Relaxed structures: Si0.09375Ge0.90625/Cd0.25Mg0.75S0.75Se0.25 on GaAs(110)

Each layer is strained to the substrate's lattice, and an alloy is one quasirandom cell.

Bulk Cd0.25Mg0.75S0.75Se0.25, strained in its (110) plane (4 Cd, 12 Mg, 12 S and 4 Se atoms), relaxed in r2SCAN+rVV10:
32
Lattice="7.9917 0 0 0 11.302 0 0 0 8.3282" pbc="T T T"
Mg 3.966 0.079 1.035
Se 1.958 4.124 1.021
Se 6.019 4.147 1.021
Mg 0.003 5.704 0.981
Cd 3.978 5.78 1.04
S 2.026 9.89 1.018
S 5.957 9.992 1.017
Mg 0.015 11.287 0.977
Se 0.005 1.336 3.139
S 3.99 1.345 3.14
Se 0.057 7.079 3.1
Mg 2.057 8.621 3.126
Cd 5.939 8.607 3.131
Mg 2.054 2.807 3.185
Mg 5.937 2.805 3.186
S 3.931 7.081 3.212
Mg 3.968 0.034 5.209
S 2.084 4.137 5.223
S 5.926 4.157 5.224
Mg 3.995 5.649 5.206
S 2.019 9.881 5.227
S 5.977 9.993 5.233
Cd 0.017 5.602 5.269
Mg 0.029 11.27 5.267
Mg 2.004 2.745 7.221
Mg 5.989 2.743 7.222
S 3.934 7.067 7.195
S 3.99 1.35 7.268
S 0.007 1.351 7.269
S 0.068 7.092 7.323
Cd 5.98 8.526 7.284
Mg 2.02 8.55 7.283

A superlattice of the two layers (8 Cd, 58 Ge, 24 Mg, 24 S, 8 Se and 6 Si atoms), relaxed in r2SCAN:
128
Lattice="7.9917 0 0 0 11.302 0 0 0 32.5474" pbc="T T T"
Ge 1.987 4.338 0.896
Ge 6.004 4.348 0.86
Ge 1.934 10.03 0.865
Ge 6.04 10.116 1.006
Ge 3.959 0.101 1.069
Si 0.023 0.173 1.058
Ge 0.004 5.744 1.066
Ge 3.992 5.724 1.06
Si 0.002 1.664 2.908
Ge 3.989 1.702 2.928
Ge 6.03 3.069 2.941
Ge 0.005 7.332 2.938
Ge 3.985 7.34 2.913
Ge 1.989 8.757 2.948
Ge 1.957 3.071 2.978
Ge 5.996 8.74 3.008
Ge 0.002 0.273 4.888
Ge 3.988 0.257 4.915
Ge 5.998 4.477 4.943
Ge 0.002 5.892 4.927
Ge 3.988 5.888 4.907
Ge 1.991 10.148 4.949
Ge 1.987 4.458 4.992
Ge 5.995 10.159 4.984
Ge 0.028 1.667 6.924
Ge 3.965 1.691 6.907
Ge 5.997 3.069 6.94
Ge 3.994 7.328 6.906
Ge 7.989 7.324 6.913
Ge 1.988 8.744 6.949
Si 1.991 3.071 6.95
Ge 5.999 8.744 6.966
Si 0.003 0.285 8.908
Ge 3.989 0.262 8.896
Ge 1.992 4.463 8.907
Ge 5.994 4.488 8.929
Ge 0.003 5.892 8.892
Ge 3.987 5.888 8.885
Ge 1.964 10.176 8.944
Ge 6.024 10.186 8.943
Si 0 1.659 10.83
Ge 3.992 1.675 10.884
Ge 1.964 3.055 10.919
Ge 6.024 3.055 10.919
Ge 0 7.299 10.888
Ge 3.99 7.307 10.871
Ge 1.99 8.718 10.923
Ge 5.996 8.721 10.917
Ge 0.002 0.308 12.803
Ge 3.988 0.272 12.874
Ge 1.98 4.471 12.944
Ge 6.008 4.496 12.925
Ge 0.005 5.924 12.903
Ge 3.987 5.883 12.86
Ge 1.983 10.183 12.892
Ge 6.002 10.196 12.878
Si 1.996 2.906 14.773
Ge 5.992 2.865 14.765
Ge 1.97 8.618 14.79
Ge 6.018 8.631 14.76
Ge 0.049 1.521 14.917
Ge 3.999 7.274 14.865
Ge 3.943 1.534 14.953
Ge 7.982 7.203 14.986
S 5.972 9.777 16.848
Se 2 3.983 16.904
Mg 7.976 5.529 16.948
Cd 4.001 5.773 16.911
Mg 0.032 11.126 16.898
Se 5.977 3.992 17.003
S 2.03 9.691 16.954
Mg 3.973 11.203 16.975
Cd 5.937 8.349 18.993
Se 0.009 1.097 19.103
S 3.993 1.084 19.119
Mg 2.069 2.545 19.068
Mg 5.929 2.538 19.124
Se 0.065 6.839 19.092
Mg 2.07 8.356 19.069
S 3.934 6.843 19.229
S 2.088 3.882 21.103
S 5.919 3.903 21.145
S 5.983 9.743 21.11
Cd 0.015 5.339 21.237
Mg 3.994 5.396 21.181
S 2.015 9.635 21.155
Mg 0.031 11.019 21.22
Mg 3.971 11.071 21.172
Mg 2.012 2.498 23.105
Mg 5.985 2.484 23.127
S 0.012 1.112 23.203
S 3.989 1.103 23.198
S 3.935 6.818 23.155
Mg 2.018 8.29 23.197
Cd 5.98 8.288 23.174
S 0.065 6.847 23.268
Se 1.954 3.869 25.235
Se 6.022 3.893 25.243
Mg 0.002 5.449 25.236
S 2.029 9.65 25.24
S 5.978 9.767 25.229
Mg 0.036 11.063 25.246
Cd 3.976 5.523 25.328
Mg 3.972 11.123 25.275
Se 0.064 6.837 27.344
Mg 2.063 8.377 27.328
Cd 5.952 8.379 27.338
Se 0.013 1.079 27.441
S 3.989 1.091 27.374
Mg 5.939 2.535 27.381
Mg 2.06 2.552 27.389
S 3.938 6.853 27.482
S 2.094 3.907 29.392
S 5.913 3.917 29.371
S 2.026 9.651 29.402
S 5.973 9.755 29.437
Mg 3.978 11.092 29.448
Cd 0.008 5.336 29.503
Mg 4.001 5.415 29.464
Mg 0.024 10.999 29.576
Mg 5.97 2.657 31.449
Mg 2.019 8.314 31.441
S 3.992 1.209 31.488
Mg 2.021 2.664 31.473
S 3.968 6.829 31.494
S 0.034 6.879 31.535
S 0.002 1.212 31.59
Cd 5.973 8.445 31.634
